Relaxed surfaces of SnGe7Te8 (R3m)

Miller indices refer to the conventional cell with roughly a = 8.5 Å, c = 22.3 Å. A slab's termination, or an adsorbate's site, needn't be the most stable one. Unless it was free, the lattice is the bulk crystal's, which may come from another functional.

A (01-15) slab (21 Ge, 3 Sn and 24 Te atoms), relaxed in r2SCAN+rVV10 with the first 16 atoms held:
48
Lattice="8.4153 0 0 4.2076 14.1604 0 0 0 24.449" pbc="T T F"
Te 8.415 4.626 10.886
Te 4.208 4.591 10.962
Te 6.334 11.704 10.991
Te 10.497 11.704 10.991
Ge 2.097 6.373 11.564
Ge 6.319 6.373 11.564
Ge 4.208 13.469 11.585
Ge 8.415 13.5 11.651
Te 2.163 1.411 12.812
Te 6.252 1.411 12.812
Te 8.415 8.548 12.84
Te 4.208 8.545 12.884
Ge 4.208 3.236 13.443
Ge 6.318 10.334 13.464
Ge 10.513 10.334 13.464
Sn 8.415 3.317 13.563
Te 4.208 10.943 7.257
Te 2.123 3.654 7.358
Te 6.292 3.654 7.358
Te 8.415 10.807 7.382
Ge 8.415 5.267 8.143
Ge 4.208 5.249 8.202
Ge 6.335 12.422 8.227
Ge 10.495 12.422 8.227
Te 4.208 0.642 9.145
Te 8.415 0.637 9.107
Te 6.379 7.646 9.059
Te 10.452 7.646 9.059
Ge 8.415 9.376 9.739
Ge 2.1 2.333 9.757
Ge 6.315 2.333 9.757
Sn 4.208 9.473 9.777
Te 2.121 5.506 14.616
Te 6.294 5.506 14.616
Te 4.208 12.534 14.571
Te 8.415 12.552 14.582
Ge 2.107 0.144 15.241
Ge 6.308 0.144 15.241
Ge 4.208 7.284 15.324
Ge 8.415 7.27 15.267
Te 4.208 2.402 16.419
Te 6.248 9.443 16.475
Te 10.583 9.443 16.475
Te 8.415 2.39 16.566
Ge 2.132 4.115 17.037
Ge 6.283 4.115 17.037
Ge 4.208 11.188 17.026
Sn 8.415 11.254 17.231

A (11-20) slab (21 Ge, 3 Sn and 24 Te atoms), relaxed in r2SCAN+rVV10 with the first 24 atoms held:
48
Lattice="8.7514 0 0 0.6594 12.1231 0 0 0 26.9481" pbc="T T F"
Te 2.435 0.149 11.348
Te 6.711 0.14 11.311
Ge 6.614 2.949 11.363
Ge 2.256 2.971 11.364
Te 2.665 6.201 11.43
Te 7.141 6.211 11.393
Ge 2.568 9.011 11.378
Ge 6.961 9.032 11.377
Sn 0.003 0.002 13.474
Te 0.391 3.213 13.474
Te 4.746 3.168 13.474
Ge 4.584 5.991 13.474
Ge 9.046 6.038 13.474
Te 0.699 9.146 13.474
Te 5.081 9.233 13.474
Ge 4.944 12.053 13.474
Te 2.665 6.201 15.518
Te 2.435 0.149 15.6
Te 6.711 0.14 15.637
Ge 6.614 2.949 15.585
Ge 2.256 2.971 15.584
Te 7.141 6.211 15.555
Ge 2.568 9.011 15.571
Ge 6.961 9.032 15.571
Te 6.845 0.201 7.217
Te 7.267 6.279 7.17
Ge 6.942 2.906 7.534
Ge 7.322 8.974 7.514
Te 0.395 3.167 9.2
Sn 5.024 6.094 9.232
Te 0.752 9.234 9.2
Te 5.207 9.36 9.242
Ge 5.519 12.115 9.227
Te 4.817 3.161 9.265
Ge 8.993 5.93 9.269
Ge 9.315 11.993 9.272
Te 0.395 3.167 17.748
Te 4.817 3.161 17.683
Ge 8.993 5.93 17.679
Sn 5.024 6.094 17.717
Te 0.752 9.234 17.749
Te 5.207 9.36 17.706
Ge 9.315 11.993 17.676
Ge 5.519 12.115 17.721
Ge 6.942 2.906 19.414
Ge 7.322 8.974 19.434
Te 6.845 0.201 19.731
Te 7.267 6.279 19.778

A (01-15) slab (21 Ge, 3 Sn and 24 Te atoms), relaxed in r2SCAN+rVV10 with the first 16 atoms held:
48
Lattice="8.4153 0 0 4.2076 14.1604 0 0 0 24.3572" pbc="T T F"
Te 2.163 1.411 10.886
Te 6.252 1.411 10.886
Te 8.415 8.548 10.914
Te 4.208 8.545 10.958
Ge 4.208 3.236 11.517
Ge 6.318 10.334 11.538
Ge 10.513 10.334 11.538
Sn 8.415 3.317 11.637
Te 8.415 12.535 12.706
Te 2.126 5.452 12.811
Te 6.289 5.452 12.811
Te 4.208 12.5 12.782
Ge 2.111 0.121 13.384
Ge 6.304 0.121 13.384
Ge 8.415 7.218 13.405
Ge 4.208 7.249 13.471
Te 6.4 7.554 7.248
Te 10.43 7.554 7.248
Te 4.208 0.581 7.279
Te 8.415 0.562 7.318
Sn 4.208 9.341 8.012
Ge 2.106 2.151 8.15
Ge 6.31 2.151 8.15
Ge 8.415 9.185 8.129
Te 4.208 4.578 9.036
Te 8.415 4.606 8.969
Te 6.33 11.69 9.065
Te 10.501 11.69 9.065
Ge 2.099 6.273 9.672
Ge 6.316 6.273 9.672
Ge 4.208 13.359 9.706
Ge 8.415 13.409 9.689
Te 4.208 2.341 14.516
Te 6.253 9.37 14.493
Te 10.577 9.37 14.493
Te 8.415 2.345 14.63
Ge 2.125 4.127 15.218
Ge 6.29 4.127 15.218
Ge 4.208 11.173 15.189
Sn 8.415 11.254 15.358
Te 4.208 6.33 16.403
Te 8.415 6.358 16.366
Te 6.296 13.494 16.437
Te 10.535 13.494 16.437
Ge 6.306 8.052 16.941
Ge 10.525 8.052 16.941
Ge 4.208 1.037 16.971
Ge 8.415 1.031 17.057

A (01-12) slab (14 Ge, 2 Sn and 16 Te atoms), relaxed in r2SCAN+rVV10 with the first 16 atoms held:
32
Lattice="8.4153 0 0 0 8.7514 0 0 0 23.6254" pbc="T T F"
Ge 2.097 2.568 10.16
Ge 6.319 2.568 10.16
Ge 2.097 6.961 10.182
Ge 6.318 6.961 10.182
Te 0 0.699 10.296
Te 4.208 0.7 10.379
Te 0 5.081 10.382
Te 4.208 5.096 10.424
Ge 4.208 0.538 13.202
Ge 0 4.944 13.203
Ge 4.208 5 13.249
Sn 0 0.662 13.275
Te 2.126 3.095 13.422
Te 6.289 3.095 13.422
Te 2.163 7.37 13.412
Te 6.252 7.37 13.412
Te 2.028 2.841 7.356
Te 6.387 2.841 7.356
Sn 4.208 4.817 7.442
Te 2.09 7.324 7.367
Te 6.325 7.324 7.367
Ge 0 0.396 7.533
Ge 4.208 0.352 7.591
Ge 0 4.691 7.586
Te 4.208 0.9 16.145
Ge 2.123 2.71 16.164
Ge 6.292 2.71 16.164
Te 0 5.276 16.15
Te 4.208 5.263 16.205
Ge 2.105 7.062 16.152
Ge 6.31 7.062 16.152
Te 0 0.916 16.317

A (0001) slab (28 Ge, 4 Sn and 32 Te atoms), relaxed in r2SCAN+rVV10 with the first 24 atoms held:
64
Lattice="8.4153 0 0 0 14.5757 0 0 0 28.8377" pbc="T T F"
Te 0 0 12.842
Te 4.208 0.069 12.795
Te 2.163 3.61 12.795
Te 6.252 3.61 12.795
Te 4.208 7.288 12.842
Te 0 7.357 12.795
Te 2.044 10.897 12.795
Te 6.371 10.897 12.795
Ge 2.111 1.219 14.275
Ge 6.304 1.219 14.275
Ge 4.208 4.85 14.275
Ge 2.097 8.507 14.275
Ge 6.319 8.507 14.275
Ge 0 12.138 14.275
Sn 0 4.859 14.419
Sn 4.208 12.146 14.419
Te 0 2.403 16.524
Te 4.208 2.429 16.488
Te 2.126 6.086 16.524
Te 6.289 6.086 16.524
Te 0 9.717 16.488
Te 4.208 9.691 16.524
Te 2.081 13.374 16.524
Te 6.334 13.374 16.524
Sn 0 0.021 7.692
Te 0 4.872 9.185
Te 4.208 4.9 9.226
Te 2.11 8.45 9.186
Te 6.305 8.45 9.186
Te 4.208 12.11 9.222
Te 2.151 1.243 9.265
Te 6.264 1.243 9.265
Te 0 12.118 9.252
Ge 0 2.511 10.627
Ge 2.087 6.082 10.608
Ge 6.329 6.082 10.608
Ge 4.208 9.661 10.619
Ge 0 9.455 10.657
Ge 2.162 13.313 10.663
Ge 6.253 13.313 10.663
Ge 4.208 2.707 10.808
Ge 4.208 0.007 17.903
Ge 2.094 3.662 17.877
Ge 6.321 3.662 17.877
Ge 0 7.282 17.894
Ge 2.095 10.915 17.916
Ge 6.32 10.915 17.916
Ge 0 14.472 18.047
Ge 4.208 7.416 18.176
Te 2.061 1.227 20.103
Te 6.354 1.227 20.103
Te 0 4.879 20.064
Te 4.208 4.871 20.051
Te 2.112 8.465 20.101
Te 6.304 8.465 20.101
Te 4.208 12.128 20.12
Te 0 12.19 20.14
Ge 0 2.472 21.522
Ge 2.13 6.112 21.477
Ge 6.285 6.112 21.477
Ge 4.208 9.604 21.488
Ge 2.056 13.356 21.522
Ge 6.36 13.356 21.522
Sn 4.208 2.455 21.736
